Relaxed structures from a DFT study of one Ga atom on free-standing monolayer h-BN with a four-atom hole (one N and its three neighbours)

They can include metastable forms and reference structures, such as a clean host or a free molecule. Learned potentials proposed many of the starting structures, and made any amorphous part.

A slab (B33GaN35, net moment 1 μB), relaxed in r2SCAN+rVV10:
69
Lattice="14.9964 0 0 -7.4982 12.9873 0 0 0 14" pbc="T T F"
N 12.375 0.027 6.311
N 1.23 2.308 6.255
N 9.957 0.024 6.607
B 11.2 0.771 6.579
B -0.024 2.845 6.604
B 2.493 2.887 6.557
N 2.507 4.346 6.619
N 3.769 10.87 6.58
B 2.5 11.569 6.608
B 5.033 11.614 6.554
B 8.701 0.736 6.721
N 3.691 2.123 6.744
N -0.005 4.319 6.709
B 1.255 5.051 6.675
B 3.756 5.074 6.707
N 1.27 6.498 6.724
N 3.777 6.528 6.726
B 2.523 7.236 6.706
N 2.535 8.684 6.682
B 1.275 9.39 6.723
B 3.79 9.423 6.665
N 1.261 10.835 6.692
N 6.296 10.965 6.72
N 7.457 0.003 6.775
B 6.185 0.711 6.841
N 6.202 2.158 6.834
N 8.705 2.176 6.8
N 11.202 2.189 6.757
B 4.948 2.867 6.791
B 9.954 2.901 6.839
B 12.461 2.871 6.826
N 4.983 4.328 6.775
B -1.248 5.035 6.835
B 0.022 7.21 6.809
B 5.029 7.27 6.803
N 0.031 8.654 6.819
N 5.058 8.733 6.772
B 0.004 11.546 6.782
B 3.609 0.663 6.885
N -1.274 2.213 6.895
B 7.453 2.891 6.851
N 7.474 4.337 6.912
N 12.493 4.319 6.897
B 6.232 5.066 6.865
N -1.226 6.475 6.883
N 6.258 6.523 6.898
B -1.217 9.366 6.943
B 6.321 9.486 6.896
N -1.222 10.811 6.912
N -2.567 12.965 6.924
N 9.976 4.335 6.956
B 11.241 5.036 6.973
B 8.726 5.06 6.987
B -2.472 7.186 7.014
B 7.505 7.25 7.043
B -2.469 11.524 7.036
Ga 7.883 12.004 7.019
N -3.729 6.469 7.055
N 8.746 6.5 7.087
N -2.449 8.622 7.086
N 7.528 8.707 7.138
N -5.1 12.831 7.051
B 10.02 7.187 7.152
N -4.944 8.607 7.313
B -3.688 9.327 7.26
N -3.647 10.762 7.291
B 8.81 9.343 7.424
B -4.886 11.45 7.412
N -6.066 10.717 7.745
